Relaxed structures from a DFT study of cyclo[CH(SiCl2)CHCHCHCH] adsorbed on Ru/Si-terminated CsCl-type RuSi(110)

They can include metastable forms and reference structures, such as a clean host or a free molecule. Learned potentials proposed many of the starting structures, and made any amorphous part.

A slab (C5Cl2H5Ru32Si33), relaxed in rev-vdW-DF2 with the first 32 atoms held:
77
Lattice="10.1525 0 0 -3.3842 9.5719 0 0 0 22.5" pbc="T T F"
Ru 0.846 1.196 6
Si 3.384 1.196 6
Ru 5.922 1.196 6
Si 8.46 1.196 6
Si 0 3.59 6
Ru 2.538 3.59 6
Si 5.076 3.59 6
Ru 7.614 3.59 6
Ru -0.846 5.982 6
Si 1.692 5.982 6
Ru 4.23 5.982 6
Si 6.768 5.982 6
Si -1.692 8.375 6
Ru 0.846 8.375 6
Si 3.384 8.375 6
Ru 5.922 8.375 6
Si 0 0 8.072
Ru 2.538 0 8.072
Si 5.076 0 8.072
Ru 7.614 0 8.072
Ru -0.846 2.393 8.072
Si 1.692 2.393 8.072
Ru 4.23 2.393 8.072
Si 6.768 2.393 8.072
Si -1.692 4.786 8.072
Ru 0.846 4.786 8.072
Si 3.384 4.786 8.072
Ru 5.922 4.786 8.072
Ru -2.538 7.179 8.072
Si 0 7.179 8.072
Ru 2.538 7.179 8.072
Si 5.076 7.179 8.072
Ru 0.804 1.219 10.122
Ru 5.924 1.201 10.08
Ru 2.519 3.612 10.105
Ru 7.591 3.595 10.129
Ru -0.848 5.989 10.135
Ru 4.273 5.952 10.12
Ru 5.978 8.349 10.14
Ru 0.836 8.37 10.076
Si 3.382 1.187 10.161
Si 8.443 1.175 10.174
Si 0.029 3.599 10.203
Si 5.062 3.573 10.201
Si 1.704 5.999 10.193
Si 6.766 5.984 10.229
Si -1.688 8.383 10.214
Si 3.37 8.398 10.165
Ru 2.554 0.013 12.124
Ru 7.612 0.007 12.118
Ru 4.198 2.344 12.116
Si 8.448 4.789 12.081
Ru 2.559 7.223 12.106
Si 6.746 2.377 12.221
Ru -0.846 2.469 12.233
Ru 0.883 4.804 12.198
Si 3.396 4.773 12.206
Si 0.045 7.239 12.218
Si 5.035 7.22 12.166
Si 0.015 0.038 12.265
Si 1.683 2.354 12.285
Ru 5.921 4.788 12.302
Ru 7.621 7.085 12.331
Si 1.696 9.559 12.397
Si -0.955 3.393 14.4
C 5.798 5.725 14.396
C 6.795 6.83 14.426
C 6.484 4.489 14.523
C -2.065 6.252 14.53
H 4.761 5.881 14.694
Cl 0.854 4.576 14.811
H 6.544 7.824 14.8
H 5.989 3.592 14.898
C 7.93 4.772 14.88
H -1.203 6.806 14.899
H 8.001 4.748 15.991
Cl 9.09 2.097 16.052

A slab (C5Cl2H5Ru32Si33), relaxed in rev-vdW-DF2 with the first 32 atoms held:
77
Lattice="10.1525 0 0 -3.3842 9.5719 0 0 0 22.5" pbc="T T F"
Ru 0.846 1.196 6
Si 3.384 1.196 6
Ru 5.922 1.196 6
Si 8.46 1.196 6
Si 0 3.59 6
Ru 2.538 3.59 6
Si 5.076 3.59 6
Ru 7.614 3.59 6
Ru -0.846 5.982 6
Si 1.692 5.982 6
Ru 4.23 5.982 6
Si 6.768 5.982 6
Si -1.692 8.375 6
Ru 0.846 8.375 6
Si 3.384 8.375 6
Ru 5.922 8.375 6
Si 0 0 8.072
Ru 2.538 0 8.072
Si 5.076 0 8.072
Ru 7.614 0 8.072
Ru -0.846 2.393 8.072
Si 1.692 2.393 8.072
Ru 4.23 2.393 8.072
Si 6.768 2.393 8.072
Si -1.692 4.786 8.072
Ru 0.846 4.786 8.072
Si 3.384 4.786 8.072
Ru 5.922 4.786 8.072
Ru -2.538 7.179 8.072
Si 0 7.179 8.072
Ru 2.538 7.179 8.072
Si 5.076 7.179 8.072
Ru 0.81 1.225 10.106
Ru 5.916 1.208 10.092
Ru 2.515 3.614 10.123
Ru 7.594 3.602 10.129
Ru 4.29 5.936 10.141
Ru -0.818 5.967 10.106
Ru 0.849 8.371 10.08
Ru 5.918 8.368 10.089
Si 3.383 1.196 10.18
Si 8.446 1.163 10.17
Si 0.024 3.613 10.196
Si 5.074 3.575 10.214
Si 1.696 5.993 10.209
Si 6.773 6 10.195
Si -1.69 8.391 10.162
Si 3.382 8.377 10.168
Ru 4.202 2.373 12.137
Si 8.437 4.806 12.129
Ru -2.507 7.217 12.107
Ru 2.574 7.202 12.114
Ru -0.85 9.563 12.112
Ru 4.216 9.563 12.119
Ru -0.851 2.424 12.204
Si 6.766 2.365 12.187
Ru 0.837 4.795 12.222
Si 3.378 4.796 12.206
Si 0.003 0.032 12.297
Si 1.674 2.332 12.269
Ru 5.968 4.758 12.332
Si 0.039 7.228 12.276
Si 5.1 7.2 12.258
Si 1.667 9.541 12.322
Si -1.027 2.95 14.478
C 5.447 4.661 14.587
C 6.846 4.895 14.579
H 4.709 5.454 14.717
H 7.274 5.896 14.657
Cl 0.435 4.585 14.843
C 5.23 3.301 15.102
H 4.249 2.831 15.191
C 7.534 3.727 15.249
C 6.414 2.757 15.48
H 6.56 1.756 15.886
Cl -0.47 1.565 15.951
H 7.922 4.098 16.222

A slab (C5Cl2H5Ru32Si33), relaxed in rev-vdW-DF2 with the first 32 atoms held:
77
Lattice="10.1525 0 0 -3.3842 9.5719 0 0 0 22.5" pbc="T T F"
Ru 0.846 1.196 6
Si 3.384 1.196 6
Ru 5.922 1.196 6
Si 8.46 1.196 6
Si 0 3.59 6
Ru 2.538 3.59 6
Si 5.076 3.59 6
Ru 7.614 3.59 6
Ru -0.846 5.982 6
Si 1.692 5.982 6
Ru 4.23 5.982 6
Si 6.768 5.982 6
Si -1.692 8.375 6
Ru 0.846 8.375 6
Si 3.384 8.375 6
Ru 5.922 8.375 6
Si 0 0 8.072
Ru 2.538 0 8.072
Si 5.076 0 8.072
Ru 7.614 0 8.072
Ru -0.846 2.393 8.072
Si 1.692 2.393 8.072
Ru 4.23 2.393 8.072
Si 6.768 2.393 8.072
Si -1.692 4.786 8.072
Ru 0.846 4.786 8.072
Si 3.384 4.786 8.072
Ru 5.922 4.786 8.072
Ru -2.538 7.179 8.072
Si 0 7.179 8.072
Ru 2.538 7.179 8.072
Si 5.076 7.179 8.072
Ru 0.819 1.209 10.122
Ru 5.913 1.19 10.084
Ru 2.512 3.598 10.094
Ru 7.631 3.555 10.101
Ru -0.865 5.978 10.091
Ru 4.243 5.97 10.069
Ru 5.968 8.339 10.128
Ru 0.802 8.384 10.135
Si 3.392 1.222 10.18
Si 8.448 1.202 10.205
Si -0.011 3.573 10.184
Si 5.07 3.589 10.162
Si 1.709 6.014 10.169
Si 6.757 5.975 10.182
Si 3.395 8.383 10.159
Si -1.676 8.376 10.255
Ru 4.247 2.409 12.114
Ru 5.921 4.751 12.106
Si -1.693 4.856 12.117
Ru 2.621 7.184 12.091
Ru 4.214 9.555 12.115
Ru 2.463 0.038 12.241
Si 5.068 0.017 12.244
Si 10.091 0.041 12.157
Ru -0.854 2.434 12.22
Ru 0.85 4.782 12.165
Si 1.743 2.436 12.276
Si 6.753 2.358 12.264
Si 3.385 4.788 12.271
Ru -2.497 7.171 12.283
Si 5.12 7.173 12.308
Si 0.171 7.214 12.509
C -0.978 8.768 14.316
Si 0.275 4.851 14.445
C 0.024 7.624 14.422
C -2.288 8.086 14.367
C -2.131 6.681 14.539
H 6.949 8.617 14.64
Cl -0.911 3.032 14.848
H 7.197 6.045 14.867
H 0.988 7.868 14.884
H 2.539 0.073 14.964
C -0.713 6.406 15.007
Cl 1.77 4.704 15.912
H -0.709 6.419 16.117
